Relaxed structures from a DFT study of gaseous ZrClBr; name: bromochlorozirconium

They can include metastable forms and fragments. An ion may have rearranged or come apart. Learned potentials proposed many of the starting structures.

The neutral form of ZrClBr (1 Br, 1 Cl and 1 Zr atoms, triplet), relaxed in ωB97X-D3(BJ):
3
pbc="F F F"
Zr -0.303 0.228 -0.248
Cl -1.186 -1.946 -0.403
Br 1.489 1.718 0.651

The cation of ZrClBr (1 Br, 1 Cl and 1 Zr atoms, charge +1, doublet), relaxed in ωB97X-D3(BJ):
3
pbc="F F F"
Zr -0.524 0.473 -0.496
Cl -0.865 -1.731 -0.206
Br 1.389 1.257 0.702

The anion of ZrClBr (1 Br, 1 Cl and 1 Zr atoms, charge -1, doublet), relaxed in ωB97X-D3(BJ):
3
pbc="F F F"
Zr -0.028 -0.041 -0.01
Cl -1.386 -1.976 -0.485
Br 1.413 2.018 0.495
